Relaxed structures from a DFT study of ZnEt2 adsorbed on amorphous Si3N4 with 4.3 NH2 and 4.3 NH per nm²

They can include metastable forms and reference structures, such as a clean host or a free molecule. Learned potentials proposed many of the starting structures, and made any amorphous part.

A slab (H56N92Si62), relaxed in r2SCAN+rVV10 with the first 78 atoms held:
210
Lattice="14.8504 0 0 -0.2059 15.6823 0 0 0 26" pbc="T T F"
H 13.02 4.703 5
H 5.492 12.544 5
H 11.577 2.737 5.169
H 2.224 5.796 5.18
H 4.048 10.578 5.169
H 9.546 13.637 5.18
H 4.895 0.087 5.398
H 6.408 2.757 5.417
H 12.217 7.928 5.398
H 13.73 10.598 5.417
H 0.223 4.558 5.589
H 7.545 12.399 5.589
H 4.157 3.87 5.727
H 11.479 11.711 5.727
H 0.017 7.137 5.786
H 7.34 14.978 5.786
Si 12.192 3.86 5.898
Si 4.664 11.701 5.898
H 9.923 7.277 6.009
H 2.395 15.118 6.009
H 13.265 0.943 6.179
H 5.737 8.784 6.179
N 12.342 7.451 6.282
N 4.814 15.292 6.282
H 1.965 1.413 6.474
N 8.97 2.868 6.483
N 0.587 4.529 6.536
Si 2.178 5.07 6.478
H 9.287 9.254 6.474
N 1.441 10.709 6.483
N 7.909 12.37 6.536
Si 9.501 12.911 6.478
N 3.631 4.099 6.553
H 8.647 6.42 6.608
H 5.314 6.986 6.606
N 10.953 11.94 6.553
H 1.118 14.262 6.608
H 12.636 14.827 6.606
Si 7.124 2.7 6.714
N 10.98 4.927 6.706
Si 14.446 10.541 6.714
N 3.452 12.768 6.706
N 5.484 6.014 6.828
N 12.807 13.855 6.828
Si 10.975 6.671 6.867
Si 13.918 7.426 6.882
Si 3.447 14.512 6.867
Si 6.389 15.267 6.882
N 8.33 5.551 7.019
N 0.802 13.392 7.019
N 13.073 3.293 7.276
N 5.545 11.134 7.276
N 2.119 1.667 7.433
Si 9.514 4.366 7.401
N 9.441 9.508 7.433
Si 1.986 12.207 7.401
N 6.909 1.189 7.522
Si 13.011 1.568 7.501
N 14.232 9.03 7.522
Si 5.483 9.409 7.501
Si 4.238 5.205 7.707
Si 11.56 13.046 7.707
Si 14.318 4.451 7.774
Si 6.811 5.541 7.783
N 2.79 6.118 7.84
Si 6.79 12.292 7.774
Si 14.133 13.382 7.783
N 10.112 13.959 7.84
Si 9.845 1.893 7.914
N 6.641 3.792 7.904
Si 2.317 9.735 7.914
N 13.963 11.633 7.904
N 11.346 1.037 7.985
N 3.818 8.878 7.985
N 14.023 6.166 8.137
N 6.495 14.007 8.137
N 10.729 7.092 8.543
N 3.201 14.934 8.543
Si 3.139 1.026 8.628
N 14.388 1.167 8.56
Si 0.962 2.192 8.616
Si 10.461 8.868 8.627
N 6.86 9.01 8.56
Si 8.285 10.035 8.616
N 9.862 3.389 8.786
Si 2.902 7.545 8.837
N 2.334 11.232 8.788
Si 10.225 15.387 8.838
N 9.027 0.708 8.889
N 1.5 8.55 8.891
N 4.622 1.684 8.998
Si 5.542 3.096 9.039
N 0.446 3.789 8.997
N 11.946 9.524 8.999
Si 12.865 10.937 9.04
N 7.772 11.632 8.996
Si 7.383 1.085 9.216
Si 14.705 8.926 9.216
N 4.678 4.535 9.343
N 6.42 6.387 9.316
N 12 12.375 9.344
N 13.744 14.226 9.317
N 2.148 1.867 9.807
Si 13.799 6.343 9.823
N 9.472 9.707 9.808
Si 6.27 14.185 9.823
Si 14.512 0.032 9.898
Si 6.986 7.874 9.896
N 6.788 2.483 10.094
Si 11.019 6.258 10.097
N 14.112 10.325 10.094
Si 3.494 14.101 10.101
N 6.358 0.112 10.253
N 12.508 5.329 10.277
N 13.681 7.953 10.255
N 4.98 13.166 10.269
Si 10.183 3.417 10.449
Si 5.721 5.369 10.511
N 3.517 7.37 10.457
Si 2.657 11.258 10.45
Si 13.043 13.21 10.511
N 10.841 15.212 10.458
Si 4.928 1.014 10.614
Si 0.701 4.337 10.622
N 0.39 5.972 10.594
N 8.425 7.312 10.619
Si 12.249 8.854 10.615
Si 8.028 12.183 10.62
N 7.715 13.817 10.592
N 0.897 15.152 10.619
N 9.946 5.096 10.743
N 11.712 2.664 10.824
N 4.182 10.504 10.834
N 2.425 12.936 10.76
N 11.079 7.666 11.149
N 3.548 15.514 11.141
N 2.307 4.33 11.24
N 9.631 12.171 11.242
N 13.687 0.745 11.265
Si 11.937 0.952 11.275
Si 2.692 2.664 11.26
N 6.162 8.588 11.265
Si 4.412 8.789 11.274
Si 10.014 10.504 11.263
Si 12.73 3.978 11.399
N 7.162 4.753 11.375
Si 8.519 5.782 11.422
Si 5.211 11.825 11.398
N 14.486 12.594 11.378
Si 0.991 13.626 11.427
N 9.082 2.644 11.505
Si 7.447 3.069 11.539
Si 3.103 5.923 11.537
H 0.545 6.463 11.469
N 1.557 10.492 11.515
Si -0.08 10.911 11.54
Si 10.426 13.767 11.541
H 7.855 14.305 11.471
N 4.341 2.338 11.582
N 14.397 3.461 11.585
N 11.663 10.176 11.585
N 6.874 11.305 11.579
Si 2.145 0.118 11.841
Si 9.465 7.954 11.844
N 4.753 5.663 11.899
N 12.077 13.504 11.899
Si 14.696 1.876 12.227
H 9.503 2.095 12.247
Si 7.168 9.723 12.223
H 1.969 9.906 12.232
N 1.624 1.704 12.316
N 8.944 9.542 12.317
H 4.799 2.596 12.45
H 12.122 10.435 12.451
H 5.081 5.166 12.715
H 12.408 13.021 12.722
N 2.122 6.486 12.823
N 9.462 14.326 12.836
N 11.329 0.947 12.905
N 9.005 6.63 12.878
N 3.815 8.759 12.911
N 1.471 14.482 12.88
N 6.75 2.505 13.031
N 12.203 4.503 12.956
H 11.8 5.424 13.036
N 14.073 10.342 13.031
N 4.789 12.417 12.958
H 3.875 12.832 13.072
H 6.851 1.517 13.232
H 2.213 7.419 13.195
H 14.194 9.358 13.237
H 9.51 15.272 13.181
H 11.6 0.136 13.449
H 11.665 1.769 13.399
H 1.671 5.824 13.433
H 4.094 7.922 13.414
H 4.218 9.541 13.419
H 8.945 13.681 13.41
H 9.592 6.218 13.59
H 2.035 14.105 13.627
H 5.037 11.84 13.75
N 14.07 1.794 13.838
H 7.058 3.027 13.841
H 12.775 4.267 13.752
N 6.525 9.657 13.832
H 14.364 10.874 13.841
H 13.853 0.852 14.137
H 6.402 8.71 14.169
H 14.706 2.192 14.518
H 7.123 10.137 14.495

The free adsorbate (C4H10Zn), relaxed in r2SCAN+rVV10:
15
C4H10Zn
Zn -0.002 0.025 0.081
C 2.895 0.358 -0.12
C 1.562 1.108 -0.243
H 3.751 1.012 -0.31
H 3.032 -0.066 0.877
H 2.962 -0.47 -0.829
H 1.474 1.551 -1.241
H 1.544 1.953 0.455
C -2.889 -0.406 -0.026
C -1.568 -1.055 0.407
H -2.904 -0.19 -1.097
H -3.748 -1.05 0.182
H -3.066 0.54 0.491
H -1.603 -1.294 1.476
H -1.44 -2.015 -0.104
